Relaxed surfaces of Y8Si5 (I4/mcm)

Miller indices refer to the conventional cell with roughly a = 7.5 Å, c = 22.1 Å. A slab's termination, or an adsorbate's site, needn't be the most stable one. Unless it was free, the lattice is the bulk crystal's, which may come from another functional.

A (001) slab with Si3Y8 beyond the crystal's formula (18 Si and 32 Y atoms, net moment 2.1 μB), relaxed in r2SCAN:
50
Lattice="7.5242 0 0 0 7.5242 0 0 0 34.5327" pbc="T T F"
Y 2.442 1.32 7.698
Y 6.204 2.442 7.698
Y 1.32 5.082 7.698
Y 5.082 6.204 7.698
Si 4.668 0.906 9.604
Si 0.906 2.856 9.604
Si 6.618 4.668 9.604
Si 2.856 6.618 9.604
Y 0 0 9.693
Y 3.762 3.762 9.693
Y 2.457 1.305 11.719
Y 6.219 2.457 11.719
Y 1.305 5.067 11.719
Y 5.067 6.219 11.719
Y 0 0 13.764
Si 4.673 0.911 13.834
Si 0.911 2.851 13.834
Y 3.762 3.762 13.764
Si 6.613 4.673 13.834
Si 2.851 6.613 13.834
Y 2.459 1.303 15.786
Y 6.221 2.459 15.786
Y 1.303 5.065 15.786
Y 5.065 6.221 15.786
Si 0 0 17.266
Si 3.762 3.762 17.266
Y 5.065 1.303 18.747
Y 1.303 2.459 18.747
Y 6.221 5.065 18.747
Y 2.459 6.221 18.747
Si 2.851 0.911 20.698
Si 6.613 2.851 20.698
Si 0.911 4.673 20.698
Si 4.673 6.613 20.698
Y 0 0 20.768
Y 3.762 3.762 20.768
Y 5.067 1.305 22.813
Y 1.305 2.457 22.813
Y 6.219 5.067 22.813
Y 2.457 6.219 22.813
Y 0 0 24.84
Y 3.762 3.762 24.84
Si 2.856 0.906 24.929
Si 6.618 2.856 24.929
Si 0.906 4.668 24.929
Si 4.668 6.618 24.929
Y 5.082 1.32 26.835
Y 1.32 2.442 26.835
Y 6.204 5.082 26.835
Y 2.442 6.204 26.835

A (001) slab with Si3Y8 beyond the crystal's formula (38 Si and 64 Y atoms, net moment 1.1 μB), relaxed in r2SCAN:
102
Lattice="7.5242 0 0 0 15.0485 0 0 0 37.4943" pbc="T T F"
Si 0.003 15.04 8.197
Y 2.392 1.285 9.114
Y 6.239 2.403 9.107
Y 1.293 12.633 9.106
Y 5.134 13.764 9.11
Y 1.31 5.116 9.183
Y 5.091 6.214 9.181
Y 2.429 8.845 9.182
Y 6.219 9.925 9.184
Y 0.002 0 11.15
Si 4.657 0.896 11.09
Si 0.9 2.871 11.085
Y 3.758 3.757 11.139
Si 6.615 4.665 11.091
Si 2.861 6.622 11.095
Si 4.662 8.427 11.097
Si 0.91 10.381 11.1
Y 3.769 11.289 11.144
Si 6.629 12.174 11.085
Si 2.872 14.149 11.087
Y 0.002 7.523 11.211
Y 2.466 1.309 13.202
Y 6.215 2.454 13.202
Y 1.305 5.057 13.196
Y 5.057 6.206 13.198
Y 2.469 8.841 13.206
Y 6.22 9.988 13.203
Y 1.308 12.593 13.206
Y 5.058 13.738 13.202
Y 0.003 7.521 15.228
Y 7.522 -0.001 15.254
Si 4.673 0.91 15.319
Si 0.91 2.851 15.314
Y 3.76 3.764 15.258
Si 6.614 4.67 15.312
Si 2.853 6.61 15.31
Si 4.675 8.434 15.315
Si 0.913 10.374 15.318
Y 3.763 11.286 15.274
Si 6.61 12.197 15.313
Si 2.848 14.139 15.321
Y 2.455 1.304 17.268
Y 6.226 2.467 17.27
Y 1.297 5.072 17.265
Y 5.065 6.222 17.265
Y 2.463 8.808 17.271
Y 6.23 9.979 17.267
Y 1.292 12.587 17.271
Y 5.068 13.742 17.274
Si 7.523 0.006 18.748
Si 3.763 3.757 18.746
Si 3.755 11.283 18.739
Si 0.007 7.528 18.755
Y 5.06 1.295 20.224
Y 1.307 2.458 20.226
Y 6.218 5.068 20.221
Y 2.47 6.224 20.223
Y 5.057 8.831 20.227
Y 1.299 10.003 20.223
Y 6.221 12.588 20.229
Y 2.465 13.739 20.229
Si 2.852 0.912 22.18
Si 6.613 2.852 22.175
Y 3.764 3.764 22.24
Si 0.914 4.671 22.173
Si 4.676 6.614 22.181
Y 7.523 7.525 22.22
Si 2.849 8.437 22.177
Si 6.611 10.377 22.179
Si 0.909 12.2 22.184
Si 4.672 14.141 22.182
Y 0.002 15.046 22.236
Y 3.759 11.29 22.266
Y 5.071 1.308 24.292
Y 1.296 2.453 24.293
Y 6.229 5.073 24.293
Y 2.454 6.217 24.288
Y 5.067 8.822 24.291
Y 1.293 9.97 24.289
Y 6.229 12.604 24.296
Y 2.457 13.753 24.299
Y 3.76 3.762 26.345
Y 3.76 11.288 26.283
Y 0.004 0.005 26.355
Si 2.862 0.891 26.409
Si 6.63 2.867 26.405
Si 0.891 4.661 26.407
Si 4.657 6.637 26.41
Y 7.517 7.521 26.35
Si 2.852 8.429 26.394
Si 6.624 10.383 26.398
Si 0.901 12.189 26.399
Si 4.671 14.145 26.403
Y 5.067 8.886 28.31
Y 1.334 9.965 28.313
Y 6.195 12.597 28.313
Y 2.452 13.694 28.312
Y 5.047 1.359 28.387
Y 1.37 2.477 28.381
Y 6.152 5.047 28.385
Y 2.47 6.178 28.389
Si 3.759 3.77 29.297

A (001) slab (20 Si and 32 Y atoms, net moment 1.7 μB), relaxed in r2SCAN:
52
Lattice="7.5242 0 0 0 15.0485 0 0 0 26.3972" pbc="T T F"
Si 3.782 3.802 8.183
Si 0.023 15.009 8.181
Y 5.139 1.364 9.054
Y 1.371 2.403 9.051
Y 6.116 5.131 9.132
Y 2.51 6.202 9.104
Y 6.271 12.609 9.104
Y 2.36 13.69 9.13
Y 5.076 8.886 9.163
Y 1.316 9.916 9.163
Si 4.65 14.152 11.049
Y 0.003 0.009 11.119
Si 2.892 0.867 11.081
Si 6.65 2.898 11.088
Y 3.76 3.752 11.118
Si 0.883 4.665 11.057
Si 4.652 6.649 11.116
Si 2.863 8.428 11.104
Si 6.629 10.376 11.098
Si 0.895 12.158 11.105
Y 7.518 7.521 11.17
Y 3.759 11.29 11.153
Y 5.073 1.312 13.193
Y 1.309 2.458 13.194
Y 6.215 5.066 13.203
Y 2.451 6.213 13.204
Y 5.061 8.836 13.209
Y 1.312 9.975 13.208
Y 6.213 12.598 13.189
Y 2.463 13.737 13.188
Y 0.007 0.003 15.227
Y 3.765 11.283 15.244
Si 2.872 0.876 15.281
Si 6.642 2.859 15.34
Y 3.764 3.773 15.28
Si 0.874 4.627 15.309
Si 4.633 6.657 15.316
Y 7.521 7.515 15.278
Si 2.874 8.421 15.348
Si 6.629 10.414 15.292
Si 0.896 12.197 15.299
Si 4.661 14.144 15.294
Y 6.208 12.657 17.234
Y 2.448 13.687 17.234
Y 5.014 1.322 17.294
Y 1.408 2.393 17.265
Y 6.153 5.121 17.346
Y 2.385 6.16 17.343
Y 5.164 8.883 17.267
Y 1.253 9.964 17.293
Si 3.743 3.722 18.214
Si 7.502 7.564 18.217

A (001) slab with Si2 beyond the crystal's formula (12 Si and 16 Y atoms, net moment 1.8 μB), relaxed in r2SCAN:
28
Lattice="7.5242 0 0 0 7.5242 0 0 0 26.3972" pbc="T T F"
Si 0 0 8.165
Si 3.762 3.762 8.165
Y 5.136 1.373 9.009
Y 1.373 2.389 9.009
Y 6.151 5.136 9.009
Y 2.389 6.151 9.009
Y 0 0 11.071
Si 2.896 0.866 11.088
Si 6.659 2.896 11.088
Y 3.762 3.762 11.071
Si 0.866 4.628 11.088
Si 4.628 6.659 11.088
Y 5.083 1.32 13.199
Y 1.32 2.442 13.199
Y 6.204 5.083 13.199
Y 2.442 6.204 13.199
Y 0 0 15.326
Si 2.896 0.866 15.309
Si 6.659 2.896 15.309
Y 3.762 3.762 15.326
Si 0.866 4.628 15.309
Si 4.628 6.659 15.309
Y 5.136 1.373 17.388
Y 1.373 2.389 17.388
Y 6.151 5.136 17.388
Y 2.389 6.151 17.388
Si 0 0 18.233
Si 3.762 3.762 18.233

A (001) slab with Si2 beyond the crystal's formula (22 Si and 32 Y atoms, net moment 3.4 μB), relaxed in r2SCAN:
54
Lattice="7.5242 0 0 0 15.0485 0 0 0 26.3972" pbc="T T F"
Si 0.014 0.041 8.187
Si 7.511 7.483 8.187
Si 3.762 11.286 8.169
Y 2.393 8.883 9.045
Y 6.147 9.91 9.036
Y 1.377 12.662 9.036
Y 5.131 13.689 9.045
Y 2.36 1.359 9.106
Y 6.253 2.404 9.105
Y 1.271 5.12 9.105
Y 5.164 6.165 9.106
Si 4.644 0.895 11.063
Si 0.892 2.879 11.112
Y 3.762 3.762 11.112
Si 6.632 4.645 11.112
Si 2.88 6.629 11.063
Y 7.514 7.542 11.13
Si 4.629 8.386 11.087
Si 0.869 10.415 11.089
Y 3.762 11.286 11.076
Si 6.655 12.157 11.089
Si 2.896 14.186 11.087
Y 0.01 15.031 11.13
Y 2.463 1.316 13.199
Y 6.206 2.445 13.199
Y 1.319 5.079 13.199
Y 5.061 6.208 13.199
Y 2.455 8.846 13.199
Y 6.201 9.98 13.199
Y 1.323 12.593 13.199
Y 5.069 13.727 13.199
Si 4.644 0.895 15.334
Si 0.892 2.879 15.285
Y 3.762 3.762 15.286
Si 6.632 4.645 15.285
Si 2.88 6.629 15.334
Y 7.514 7.542 15.268
Si 4.629 8.386 15.31
Si 0.869 10.415 15.308
Y 3.762 11.286 15.322
Si 6.655 12.157 15.308
Si 2.896 14.186 15.31
Y 0.01 15.031 15.268
Y 2.36 1.359 17.292
Y 6.253 2.404 17.292
Y 1.271 5.12 17.292
Y 5.164 6.165 17.292
Y 2.393 8.883 17.353
Y 6.147 9.91 17.362
Y 1.377 12.662 17.362
Y 5.131 13.689 17.353
Si 0.014 0.041 18.21
Si 7.511 7.483 18.21
Si 3.762 11.286 18.228

A (001) slab with Y4 beyond the crystal's formula (10 Si and 20 Y atoms, net moment 6.2 μB), relaxed in r2SCAN:
30
Lattice="7.5242 0 0 0 7.5242 0 0 0 26.3972" pbc="T T F"
Y 2.443 1.319 7.827
Y 6.205 2.443 7.827
Y 1.319 5.081 7.827
Y 5.081 6.205 7.827
Si 4.686 0.924 9.75
Si 0.924 2.839 9.75
Si 6.601 4.686 9.75
Si 2.839 6.601 9.75
Y 0 0 9.853
Y 3.762 3.762 9.853
Y 2.481 1.281 11.754
Y 6.243 2.481 11.754
Y 1.281 5.043 11.754
Y 5.043 6.243 11.754
Si 0 0 13.199
Si 3.762 3.762 13.199
Y 5.043 1.281 14.643
Y 1.281 2.481 14.643
Y 6.243 5.043 14.643
Y 2.481 6.243 14.643
Y 0 0 16.544
Y 3.762 3.762 16.544
Si 2.839 0.924 16.647
Si 6.601 2.839 16.647
Si 0.924 4.686 16.647
Si 4.686 6.601 16.647
Y 5.081 1.319 18.571
Y 1.319 2.443 18.571
Y 6.205 5.081 18.571
Y 2.443 6.205 18.571
